Relaxed structures: P63/mmc Ru(0001) on Pnnm InS(010)

6 cells of Ru(0001) on 2 of InS(010), with [1-100] along [100]; the film is strained by −2.3% and −4.0% in the plane and +1.6% along its normal. The learned potential PET-MAD placed the film on the substrate, for up to three pairs of terminations. DFT then relaxed up to 6 Å on each side of the interface, with the rest of the substrate held and the rest of the film rigid, and the same atoms of each slab alone.

The strained slab of P63/mmc Ru(0001) alone (Ru36), relaxed in r2SCAN+rVV10:
36
Lattice="0 4.4877 0 -7.9088 0 0 0 0 24" pbc="T T F"
Ru -6.036 1.086 6.617
Ru -3.4 1.086 6.617
Ru -0.763 1.086 6.617
Ru -7.354 3.33 6.617
Ru -4.718 3.33 6.617
Ru -2.082 3.33 6.617
Ru -7.354 0.346 8.727
Ru -4.718 0.346 8.727
Ru -2.082 0.346 8.727
Ru -6.036 2.59 8.727
Ru -3.4 2.59 8.727
Ru -0.763 2.59 8.727
Ru -6.036 1.09 10.883
Ru -3.4 1.09 10.883
Ru -0.764 1.09 10.883
Ru -7.354 3.334 10.883
Ru -4.718 3.334 10.883
Ru -2.082 3.334 10.883
Ru -7.354 0.337 13.076
Ru -4.718 0.337 13.076
Ru -2.082 0.337 13.076
Ru -6.036 2.581 13.076
Ru -3.4 2.581 13.076
Ru -0.764 2.581 13.076
Ru -6.035 1.075 15.248
Ru -3.399 1.075 15.248
Ru -0.763 1.075 15.248
Ru -7.353 3.319 15.248
Ru -4.717 3.319 15.248
Ru -2.081 3.319 15.248
Ru -7.353 0.34 17.345
Ru -4.716 0.34 17.345
Ru -2.08 0.34 17.345
Ru -6.035 2.584 17.345
Ru -3.398 2.584 17.345
Ru -0.762 2.584 17.345
